Relaxed surfaces of Ti3N5Sc3 (Pmmm)

Miller indices refer to the conventional cell with roughly a = 3.1 Å, b = 4.3 Å, c = 9.2 Å. A slab's termination, or an adsorbate's site, needn't be the most stable one. Unless it was free, the lattice is the bulk crystal's, which may come from another functional.

A (010) slab (15 N, 9 Sc and 9 Ti atoms), relaxed in r2SCAN with the first 11 atoms held:
33
Lattice="3.0874 0 0 0 9.3086 0 0 0 25.7388" pbc="T T F"
Ti 0 0 11.786
N 1.544 1.465 11.786
Sc 0 3.062 11.786
N 1.544 4.654 11.786
Sc 0 6.246 11.786
N 1.544 7.844 11.786
Ti 1.544 1.603 13.953
N 0 2.982 13.953
Sc 1.544 4.654 13.953
N 0 6.327 13.953
Ti 1.544 7.706 13.953
Sc 0 3.055 7.431
N 1.544 4.654 7.372
Sc 0 6.254 7.431
N 1.544 1.458 7.595
N 1.544 7.85 7.595
Ti 0 0 7.9
N 0 3.03 9.583
Sc 1.544 4.654 9.592
N 0 6.278 9.583
Ti 1.544 1.636 9.657
Ti 1.544 7.673 9.657
Ti 0 0 16.032
N 1.544 1.486 16.073
Sc 0 3.08 16.112
Sc 0 6.228 16.112
N 1.544 7.823 16.073
N 1.544 4.654 16.197
Ti 1.544 1.599 18.104
Ti 1.544 7.709 18.104
N 0 2.925 18.342
Sc 1.544 4.654 18.319
N 0 6.383 18.342

A (103) slab (25 N, 15 Sc and 15 Ti atoms), relaxed in r2SCAN:
55
Lattice="4.3355 0 0 0 13.1315 0 0 0 23.8254" pbc="T T F"
N 0 4.394 7.427
N 2.168 1.985 7.456
Sc 0 2.182 7.488
Sc 2.168 4.464 7.527
N 2.168 6.693 7.545
N 0 12.941 7.487
Sc 0 6.651 7.579
N 0 8.86 7.567
Ti 2.168 0.029 7.653
Ti 2.168 8.669 7.73
Ti 0 10.861 7.769
N 0 2.208 9.629
N 2.168 13.072 9.647
Sc 2.168 2.226 9.698
Sc 0 4.459 9.707
N 2.168 4.462 9.709
Ti 2.168 6.616 9.688
N 0 10.898 9.736
Sc 0 13.117 9.733
N 0 6.651 9.759
Ti 0 8.738 9.797
Ti 2.168 10.968 9.825
Ti 2.168 4.393 11.808
N 0 0.033 11.913
Sc 2.168 0.033 11.913
Sc 0 2.271 11.901
N 2.168 2.321 11.933
N 0 4.477 11.918
Ti 0 6.599 11.913
N 0 8.72 11.908
Sc 0 10.927 11.924
N 2.168 10.876 11.893
Ti 2.168 8.804 12.018
Ti 2.168 2.229 14.001
Ti 0 4.459 14.028
Sc 0 0.08 14.092
N 0 2.3 14.089
N 0 6.546 14.067
Ti 2.168 6.581 14.137
Sc 0 8.738 14.119
N 2.168 8.735 14.117
Sc 2.168 10.971 14.128
N 2.168 0.126 14.178
N 0 10.989 14.196
Ti 0 2.336 16.056
Ti 2.168 4.528 16.095
Ti 2.168 0.037 16.173
Sc 0 6.546 16.246
N 0 0.257 16.339
N 0 4.337 16.258
N 2.168 6.504 16.281
Sc 2.168 8.734 16.299
Sc 0 11.015 16.337
N 0 8.803 16.398
N 2.168 11.212 16.369
